Relaxed crystal structures

LaMnBiO (P4/nmm), relaxed in HSE06:
{"group": "P4/nmm", "origin": 2, "cell": {"a": 4.305, "c": 9.841}, "sites": [["La", "2c", 0.25, 0.25, 0.112], ["Mn", "2b", 0.75, 0.25, 0.5], ["Bi", "2c", 0.25, 0.25, 0.688], ["O", "2a", 0.75, 0.25, 0]]}

LaBiThO2 (I4mm), relaxed in HSE06:
{"group": "I4mm", "cell": {"a": 4.082, "c": 13.023}, "sites": [["Bi", "2a", 0, 0, 0], ["La", "2a", 0, 0, 0.3459], ["Th", "2a", 0, 0, 0.6546], ["O", "4b", 0, 0.5, 0.2408]]}

La3BiThO4Te (P4mm), relaxed in HSE06:
{"group": "P4mm", "cell": {"a": 4.098, "c": 13.147}, "sites": [["Bi", "1a", 0, 0, 0], ["Th", "1b", 0.5, 0.5, 0.144], ["O", "2c", 0.5, 0, 0.2365], ["La", "1a", 0, 0, 0.332], ["Te", "1b", 0.5, 0.5, 0.4821], ["La", "1a", 0, 0, 0.6531], ["O", "2c", 0.5, 0, 0.7392], ["La", "1b", 0.5, 0.5, 0.8351]]}

La4BiO4I (P4/mmm), relaxed in HSE06:
{"group": "P4/mmm", "cell": {"a": 4.193, "c": 13.364}, "sites": [["Bi", "1a", 0, 0, 0], ["La", "2h", 0.5, 0.5, 0.1452], ["O", "4i", 0, 0.5, 0.2466], ["La", "2g", 0, 0, 0.3167], ["I", "1d", 0.5, 0.5, 0.5]]}

La2BiTh2O3NTe (Pmm2), relaxed in HSE06:
{"group": "Pmm2", "cell": {"a": 4.094, "b": 4.095, "c": 13.127}, "sites": [["Bi", "1a", 0, 0, 0], ["Th", "1d", 0.5, 0.5, 0.1433], ["N", "1c", 0.5, 0, 0.2421], ["O", "1b", 0, 0.5, 0.2425], ["Th", "1a", 0, 0, 0.3251], ["Te", "1d", 0.5, 0.5, 0.4809], ["La", "1a", 0, 0, 0.6533], ["O", "1c", 0.5, 0, 0.7392], ["O", "1b", 0, 0.5, 0.7391], ["La", "1d", 0.5, 0.5, 0.8358]]}

LaNd2BiThO4Te (P4mm), relaxed in HSE06:
{"group": "P4mm", "cell": {"a": 4.068, "c": 13.027}, "sites": [["Bi", "1a", 0, 0, 0], ["Th", "1b", 0.5, 0.5, 0.1454], ["O", "2c", 0.5, 0, 0.2396], ["Nd", "1a", 0, 0, 0.3321], ["Te", "1b", 0.5, 0.5, 0.4825], ["Nd", "1a", 0, 0, 0.6516], ["O", "2c", 0.5, 0, 0.7357], ["La", "1b", 0.5, 0.5, 0.8326]]}

La4BiO4I (Cmmm), relaxed in r2SCAN:
{"group": "Cmmm", "cell": {"a": 5.894, "b": 13.295, "c": 5.902}, "sites": [["La", "4i", 0, 0.3359, 0], ["La", "4j", 0, 0.1596, 0.5], ["Bi", "2a", 0, 0, 0], ["O", "8m", 0.25, 0.25, 0.2553], ["I", "2c", 0.5, 0, 0.5]]}

La4BiO4I (C2/m), relaxed in r2SCAN:
{"group": "C2/m", "cell": {"a": 13.973, "b": 4.168, "c": 8.369, "beta": 108.05}, "sites": [["Bi", "2a", 0, 0, 0], ["I", "2c", 0, 0, 0.5], ["La", "4i", 0.6671, 0, 0.3201], ["La", "4i", 0.6566, 0, 0.8409], ["O", "4i", 0.2592, 0, 0.3779], ["O", "4i", 0.2434, 0, 0.8739]]}

La2BiOF (I-4m2), relaxed in r2SCAN:
{"group": "I-4m2", "cell": {"a": 4.135, "c": 13.216}, "sites": [["Bi", "2a", 0, 0, 0], ["La", "4e", 0, 0, 0.3519], ["O", "2c", 0, 0.5, 0.25], ["F", "2d", 0, 0.5, 0.75]]}

La4Bi2Mn2O4Te (I4/mmm), relaxed in HSE06:
{"group": "I4/mmm", "cell": {"a": 4.221, "c": 32.971}, "sites": [["Te", "2a", 0, 0, 0], ["La", "4e", 0, 0, 0.4367], ["O", "8g", 0, 0.5, 0.0979], ["La", "4e", 0, 0, 0.1325], ["Bi", "4e", 0, 0, 0.307], ["Mn", "4d", 0, 0.5, 0.25]]}

La4BiHO3Te (Pmm2), relaxed in HSE06:
{"group": "Pmm2", "cell": {"a": 4.133, "b": 4.127, "c": 12.987}, "sites": [["Bi", "1a", 0, 0, 0], ["La", "1d", 0.5, 0.5, 0.1344], ["H", "1c", 0.5, 0, 0.2393], ["O", "1b", 0, 0.5, 0.2439], ["La", "1a", 0, 0, 0.3303], ["Te", "1d", 0.5, 0.5, 0.4772], ["La", "1a", 0, 0, 0.6522], ["O", "1c", 0.5, 0, 0.7373], ["O", "1b", 0, 0.5, 0.7375], ["La", "1d", 0.5, 0.5, 0.8339]]}

La3Bi2ThHO3 (Pmm2), relaxed in HSE06:
{"group": "Pmm2", "cell": {"a": 4.097, "b": 4.1, "c": 12.932}, "sites": [["Bi", "1a", 0, 0, 0], ["Th", "1d", 0.5, 0.5, 0.1582], ["O", "1c", 0.5, 0, 0.243], ["O", "1b", 0, 0.5, 0.2429], ["La", "1a", 0, 0, 0.3495], ["Bi", "1d", 0.5, 0.5, 0.5029], ["La", "1a", 0, 0, 0.65], ["H", "1c", 0.5, 0, 0.7504], ["O", "1b", 0, 0.5, 0.7509], ["La", "1d", 0.5, 0.5, 0.849]]}

La3BiThSbHO3 (Pmm2), relaxed in r2SCAN:
{"group": "Pmm2", "cell": {"a": 4.089, "b": 4.089, "c": 12.957}, "sites": [["Bi", "1a", 0, 0, 0], ["Th", "1d", 0.5, 0.5, 0.1582], ["O", "1c", 0.5, 0, 0.2444], ["O", "1b", 0, 0.5, 0.2443], ["La", "1a", 0, 0, 0.352], ["Sb", "1d", 0.5, 0.5, 0.502], ["La", "1a", 0, 0, 0.6458], ["H", "1c", 0.5, 0, 0.7481], ["O", "1b", 0, 0.5, 0.7489], ["La", "1d", 0.5, 0.5, 0.8479]]}

La2BiTh2SbO2NH (Pmm2), relaxed in HSE06:
{"group": "Pmm2", "cell": {"a": 4.068, "b": 4.068, "c": 12.885}, "sites": [["Bi", "1a", 0, 0, 0], ["Th", "1d", 0.5, 0.5, 0.1588], ["N", "1c", 0.5, 0, 0.252], ["O", "1b", 0, 0.5, 0.252], ["Th", "1a", 0, 0, 0.3454], ["Sb", "1d", 0.5, 0.5, 0.5003], ["La", "1a", 0, 0, 0.6471], ["H", "1c", 0.5, 0, 0.7485], ["O", "1b", 0, 0.5, 0.7486], ["La", "1d", 0.5, 0.5, 0.8496]]}

La2BiTh2SbO2NH (Pmm2), relaxed in r2SCAN:
{"group": "Pmm2", "cell": {"a": 4.078, "b": 4.081, "c": 12.952}, "sites": [["Bi", "1a", 0, 0, 0], ["Th", "1d", 0.5, 0.5, 0.1586], ["N", "1c", 0.5, 0, 0.252], ["O", "1b", 0, 0.5, 0.252], ["Th", "1a", 0, 0, 0.3458], ["Sb", "1d", 0.5, 0.5, 0.5003], ["La", "1a", 0, 0, 0.6467], ["H", "1c", 0.5, 0, 0.7484], ["O", "1b", 0, 0.5, 0.7484], ["La", "1d", 0.5, 0.5, 0.8496]]}

La2BiTh2O3NTe (Pm), relaxed in HSE06:
{"group": "Pm", "cell": {"a": 8.178, "b": 4.089, "c": 13.136, "beta": 90.02}, "sites": [["Bi", "1b", 0.25, 0.5, 0.241], ["Te", "1b", 0.7479, 0.5, 0.2391], ["Bi", "1a", 0.9971, 0, 0.759], ["Te", "1a", 0.4992, 0, 0.7608], ["Th", "1a", 0.003, 0, 0.0919], ["Th", "1a", 0.4941, 0, 0.0901], ["Th", "1b", 0.2442, 0.5, 0.9076], ["Th", "1b", 0.7523, 0.5, 0.9101], ["La", "1a", 0.0025, 0, 0.4073], ["La", "1a", 0.4947, 0, 0.4099], ["La", "1b", 0.2446, 0.5, 0.5924], ["La", "1b", 0.7526, 0.5, 0.59], ["N", "1a", 0.2482, 0, 0.998], ["N", "1a", 0.7487, 0, 0.0021], ["O", "1b", 0.9988, 0.5, 1.0021], ["O", "1b", 0.498, 0.5, 0.9975], ["O", "1a", 0.2482, 0, 0.5022], ["O", "1a", 0.749, 0, 0.4972], ["O", "1b", 0.999, 0.5, 0.4975], ["O", "1b", 0.4983, 0.5, 0.5028]]}

La3BiThO4Te (Pm), relaxed in HSE06:
{"group": "Pm", "cell": {"a": 8.202, "b": 4.101, "c": 13.129, "beta": 90.02}, "sites": [["Bi", "1b", 0.25, 0.5, 0.237], ["Te", "1b", 0.7481, 0.5, 0.2351], ["Bi", "1a", -0.003, 0, 0.7535], ["Te", "1a", 0.4995, 0, 0.7562], ["Th", "1a", 0.0033, 0, 0.0865], ["Th", "1a", 0.4942, 0, 0.086], ["La", "1b", 0.2444, 0.5, 0.8957], ["La", "1b", 0.7526, 0.5, 0.8989], ["La", "1a", 0.0025, 0, 0.4045], ["La", "1a", 0.4948, 0, 0.4075], ["La", "1b", 0.2443, 0.5, 0.5891], ["La", "1b", 0.7529, 0.5, 0.5867], ["O", "1a", 0.249, 0, 1.0002], ["O", "1a", 0.7484, 0, 0.0062], ["O", "1b", -0.0012, 0.5, 0.0047], ["O", "1b", 0.4984, 0.5, 1.0012], ["O", "1a", 0.2481, 0, 0.4986], ["O", "1a", 0.7491, 0, 0.4934], ["O", "1b", -0.001, 0.5, 0.4937], ["O", "1b", 0.4983, 0.5, 0.4992]]}
